Relaxed structures from a DFT study of the aqueous cleavage of the Si-C bond of SiF3-CH3 (a cluster model of a low-k organosilicate) by HF2⁻; 2 further explicit waters

They can include metastable forms and fragments. Learned potentials proposed many of the starting structures.

The reactants' complex (1 C, 5 F, 8 H, 2 O and 1 Si atoms, charge -1, singlet), relaxed in B3LYP-D4 in a continuum of water:
17
pbc="F F F"
F -0.648 1.459 -1.681
Si -0.572 -0.135 -1.776
F 0.797 -0.58 -1.084
F -0.314 -0.409 -3.338
C -2.052 -1.016 -1.2
F -0.718 0.673 1.221
F 0.081 -1.255 2.163
O 2.693 -0.376 1.857
O 1.533 2.058 0.923
H -1.918 -2.099 -1.349
H -2.927 -0.686 -1.784
H -2.229 -0.814 -0.135
H -0.325 -0.33 1.707
H 2.442 0.506 1.508
H 1.825 -0.803 2.01
H 1.674 2.205 -0.024
H 0.657 1.601 0.982

The products' complex (1 C, 5 F, 8 H, 2 O and 1 Si atoms, charge -1, singlet), relaxed in B3LYP-D4 in a continuum of water:
17
pbc="F F F"
F -0.553 -2.619 0.931
Si -1.566 -1.496 0.183
F -1.861 -2.592 -1.07
F -2.384 -0.297 -0.69
C 0.652 2.498 -0.498
F -1.156 -0.349 1.359
F -2.932 -1.981 1.029
O 0.011 -0.952 -0.793
O 2.169 -0.505 0.647
H 0.617 2.162 0.548
H -0.263 2.172 -1.014
H 1.528 2.057 -0.994
H 2.095 0.368 1.064
H 2.231 -1.129 1.389
H -0.135 -0.156 -1.33
H 0.721 3.595 -0.532
H 0.827 -0.776 -0.229

An intermediate (1 C, 5 F, 8 H, 2 O and 1 Si atoms, charge -1, singlet), relaxed in B3LYP-D4 in a continuum of water:
17
pbc="F F F"
F -0.939 -0.947 -1.015
Si -0.844 0.737 -1.48
F -1.653 1.078 -0.068
F -0.989 2.383 -1.9
C 1.015 0.697 -1.509
F -1.751 0.345 -2.796
F 2.602 -1.924 1.113
O 0.182 -1.766 1.293
O -0.662 0.528 2.518
H 1.458 1.61 -1.929
H 1.374 -0.175 -2.078
H 1.384 0.576 -0.476
H -1.371 0.409 3.169
H -0.209 -1.558 0.414
H 1.597 -1.843 1.183
H -1.112 0.84 1.71
H -0.081 -0.991 1.851

An intermediate (1 C, 5 F, 8 H, 2 O and 1 Si atoms, charge -1, singlet), relaxed in B3LYP-D4 in a continuum of water:
17
pbc="F F F"
F -1.004 -0.041 0.766
Si -0.791 0.064 -0.998
F -2.362 0.736 -1.165
F 0.94 -0.494 -0.737
C -1.386 -1.732 -1.255
F -0.171 1.642 -0.709
F -0.427 0.286 -2.667
O 2.407 0.627 0.88
O 0.559 1.218 2.429
H -0.551 -2.438 -1.399
H -1.98 -2.097 -0.401
H -2.028 -1.803 -2.149
H 0.588 0.735 3.271
H 1.83 0.177 0.143
H -0.135 0.766 1.875
H 1.698 0.929 1.618
H 2.813 1.427 0.5
